Relaxed structures: V3PtB4

In V3PtB4, every V atom was replaced by Ti or Ta. Each began in the structure of V3PtB4, and the atoms and the lattice relaxed within its symmetry.

V3PtB4 (Pmmm), relaxed in optPBE-vdW (VASP):
{"group": "Pmmm", "cell": {"a": 2.985, "b": 3.141, "c": 8.208}, "sites": [["B", "2r", 0, 0.5, 0.2181], ["B", "2t", 0.5, 0.5, 0.1067], ["Pt", "1g", 0, 0.5, 0.5], ["V", "1a", 0, 0, 0], ["V", "2s", 0.5, 0, 0.2943]]}

V3PtB4 (Pmmm), relaxed in r2SCAN+SOC (our DFT code):
{"group": "Pmmm", "cell": {"a": 2.972, "b": 3.104, "c": 8.137}, "sites": [["B", "2r", 0, 0.5, 0.2196], ["B", "2t", 0.5, 0.5, 0.107], ["Pt", "1g", 0, 0.5, 0.5], ["V", "1a", 0, 0, 0], ["V", "2s", 0.5, 0, 0.2946]]}

Ti3PtB4 (Pmmm), relaxed in optPBE-vdW (VASP):
{"group": "Pmmm", "cell": {"a": 3.036, "b": 3.337, "c": 8.253}, "sites": [["B", "2r", 0, 0.5, 0.2154], ["B", "2t", 0.5, 0.5, 0.1066], ["Pt", "1g", 0, 0.5, 0.5], ["Ti", "1a", 0, 0, 0], ["Ti", "2s", 0.5, 0, 0.3024]]}

Ti3PtB4 (Pmmm), relaxed in r2SCAN+SOC (our DFT code):
{"group": "Pmmm", "cell": {"a": 3.023, "b": 3.313, "c": 8.19}, "sites": [["B", "2r", 0, 0.5, 0.2169], ["B", "2t", 0.5, 0.5, 0.1069], ["Pt", "1g", 0, 0.5, 0.5], ["Ti", "1a", 0, 0, 0], ["Ti", "2s", 0.5, 0, 0.3034]]}

Ta3PtB4 (Pmmm), relaxed in PBEsol (our DFT code):
{"group": "Pmmm", "cell": {"a": 3.111, "b": 3.359, "c": 8.315}, "sites": [["B", "2r", 0, 0.5, 0.2204], ["B", "2t", 0.5, 0.5, 0.1093], ["Pt", "1g", 0, 0.5, 0.5], ["Ta", "1a", 0, 0, 0], ["Ta", "2s", 0.5, 0, 0.3055]]}

Ta3PtB4 (Pmmm), relaxed in optPBE-vdW (VASP):
{"group": "Pmmm", "cell": {"a": 3.132, "b": 3.415, "c": 8.413}, "sites": [["B", "2r", 0, 0.5, 0.2186], ["B", "2t", 0.5, 0.5, 0.1092], ["Pt", "1g", 0, 0.5, 0.5], ["Ta", "1a", 0, 0, 0], ["Ta", "2s", 0.5, 0, 0.3046]]}

Ta3PtB4 (Pmmm), relaxed in r2SCAN+SOC (our DFT code):
{"group": "Pmmm", "cell": {"a": 3.119, "b": 3.38, "c": 8.324}, "sites": [["B", "2r", 0, 0.5, 0.2206], ["B", "2t", 0.5, 0.5, 0.1094], ["Pt", "1g", 0, 0.5, 0.5], ["Ta", "1a", 0, 0, 0], ["Ta", "2s", 0.5, 0, 0.305]]}

Ti3PtB4 (Pmmm), held on the lattice of V3PtB4, relaxed in PBEsol (our DFT code):
{"group": "Pmmm", "cell": {"a": 2.961, "b": 3.077, "c": 8.137}, "sites": [["B", "2r", 0, 0.5, 0.2148], ["B", "2t", 0.5, 0.5, 0.106], ["Pt", "1g", 0, 0.5, 0.5], ["Ti", "1a", 0, 0, 0], ["Ti", "2s", 0.5, 0, 0.3036]]}

Ti3PtB4 (Pmmm), held on the lattice of V3PtB4, relaxed in optPBE-vdW (VASP):
{"group": "Pmmm", "cell": {"a": 2.985, "b": 3.141, "c": 8.208}, "sites": [["B", "2r", 0, 0.5, 0.2137], ["B", "2t", 0.5, 0.5, 0.1058], ["Pt", "1g", 0, 0.5, 0.5], ["Ti", "1a", 0, 0, 0], ["Ti", "2s", 0.5, 0, 0.3029]]}

Ti3PtB4 (Pmmm), held on the lattice of V3PtB4, relaxed in r2SCAN+SOC (our DFT code):
{"group": "Pmmm", "cell": {"a": 2.972, "b": 3.104, "c": 8.137}, "sites": [["B", "2r", 0, 0.5, 0.215], ["B", "2t", 0.5, 0.5, 0.106], ["Pt", "1g", 0, 0.5, 0.5], ["Ti", "1a", 0, 0, 0], ["Ti", "2s", 0.5, 0, 0.3037]]}
